Relaxed structures: Im-3m Ta(111) on P6/mmm YSi2(11-20)

3 cells of Ta(111) on 2 of YSi2(11-20), with [11-2] along [0001]; the film is strained by +0.8% and −1.5% in the plane and +0.4% along its normal. The learned potential PET-MAD placed the film on the substrate, for up to three pairs of terminations. DFT then relaxed up to 6 Å on each side of the interface, with the rest of the substrate held and the rest of the film rigid, and the same atoms of each slab alone.

The interface (Si24Ta39Y12), relaxed in r2SCAN+rVV10:
75
Lattice="-7.9507 0 0 -3.9753 -7.0437 0 0 0 36" pbc="T T F"
Si -9.939 -5.813 6.565
Si -5.964 -5.813 6.565
Si -5.966 -1.216 6.569
Si -1.991 -1.216 6.569
Y -7.955 -3.51 6.834
Y -3.98 -3.51 6.834
Y -7.954 -7.038 8.624
Y -3.978 -7.038 8.624
Si -9.941 -4.719 8.649
Si -5.965 -4.719 8.649
Si -5.967 -2.314 8.652
Si -1.992 -2.314 8.652
Si -9.94 -5.877 10.668
Si -5.964 -5.877 10.668
Y -7.952 -3.519 10.68
Y -3.977 -3.519 10.68
Si -5.96 -1.16 10.671
Si -1.984 -1.16 10.671
Y -3.984 0.001 12.64
Y -3.987 -7.034 12.653
Si -9.93 -4.677 12.688
Si -5.984 -4.678 12.672
Si -1.969 -2.361 12.679
Si -5.973 -2.35 12.679
Si -9.903 -5.837 14.692
Si -6.03 -5.817 14.695
Y -4.017 -3.519 14.697
Si -6.029 -1.23 14.712
Si -1.975 -1.228 14.697
Y -7.926 -3.522 14.758
Y -4.012 -6.851 16.374
Y -3.995 -0.207 16.386
Si -9.708 -4.768 16.963
Si -5.842 -4.755 17.023
Si -5.856 -2.307 17.012
Si -1.763 -2.297 16.968
Ta -3.768 -3.524 18.171
Ta -7.733 -5.661 18.633
Ta -7.737 -1.393 18.623
Ta -10.405 -5.912 19.238
Ta -2.464 -1.144 19.235
Ta -6.331 -3.535 19.366
Ta -5.042 -5.928 20.14
Ta -9.101 -3.525 20.143
Ta -5.04 -1.157 20.101
Ta -3.773 -3.537 21.11
Ta -7.732 -5.88 21.244
Ta -7.707 -1.181 21.24
Ta -10.405 -5.845 22.112
Ta -2.445 -1.21 22.121
Ta -6.381 -3.54 22.183
Ta -5.078 -5.889 23.079
Ta -9.075 -3.539 23.062
Ta -5.088 -1.178 23.076
Ta -7.748 -5.888 24.024
Ta -3.772 -3.54 24.024
Ta -7.748 -1.192 24.024
Ta -10.402 -5.888 24.98
Ta -6.427 -3.54 24.98
Ta -2.451 -1.192 24.98
Ta -5.103 -5.889 25.945
Ta -9.078 -3.541 25.945
Ta -5.103 -1.193 25.945
Ta -7.758 -5.888 26.848
Ta -3.782 -3.54 26.848
Ta -7.757 -1.192 26.848
Ta -10.408 -5.891 27.96
Ta -6.433 -3.543 27.96
Ta -2.457 -1.196 27.96
Ta -5.114 -5.895 28.709
Ta -9.09 -3.547 28.709
Ta -5.114 -1.199 28.709
Ta -7.773 -5.89 29.456
Ta -3.798 -3.542 29.456
Ta -7.773 -1.194 29.456

The strained slab of Im-3m Ta(111) alone (Ta39), relaxed in r2SCAN+rVV10:
39
Lattice="-7.9507 0 0 -3.9753 -7.0437 0 0 0 24" pbc="T T F"
Ta -7.713 -5.878 6.593
Ta -3.737 -3.531 6.593
Ta -7.713 -1.183 6.593
Ta -10.368 -5.893 7.318
Ta -6.393 -3.545 7.317
Ta -2.418 -1.197 7.317
Ta -5.064 -5.911 8.093
Ta -9.04 -3.563 8.093
Ta -5.064 -1.215 8.094
Ta -7.733 -5.892 9.195
Ta -3.758 -3.544 9.195
Ta -7.733 -1.196 9.195
Ta -10.39 -5.891 10.101
Ta -6.415 -3.543 10.101
Ta -2.439 -1.195 10.101
Ta -5.101 -5.882 11.029
Ta -9.076 -3.534 11.029
Ta -5.101 -1.187 11.029
Ta -7.754 -5.883 11.997
Ta -3.779 -3.535 11.997
Ta -7.754 -1.187 11.997
Ta -10.408 -5.883 12.953
Ta -6.433 -3.535 12.953
Ta -2.457 -1.187 12.953
Ta -5.109 -5.883 13.918
Ta -9.085 -3.535 13.918
Ta -5.109 -1.187 13.918
Ta -7.764 -5.882 14.821
Ta -3.788 -3.534 14.821
Ta -7.764 -1.186 14.821
Ta -10.414 -5.886 15.933
Ta -6.439 -3.538 15.933
Ta -2.463 -1.19 15.933
Ta -5.12 -5.889 16.682
Ta -9.096 -3.541 16.682
Ta -5.12 -1.193 16.682
Ta -7.779 -5.885 17.43
Ta -3.804 -3.537 17.43
Ta -7.779 -1.189 17.43
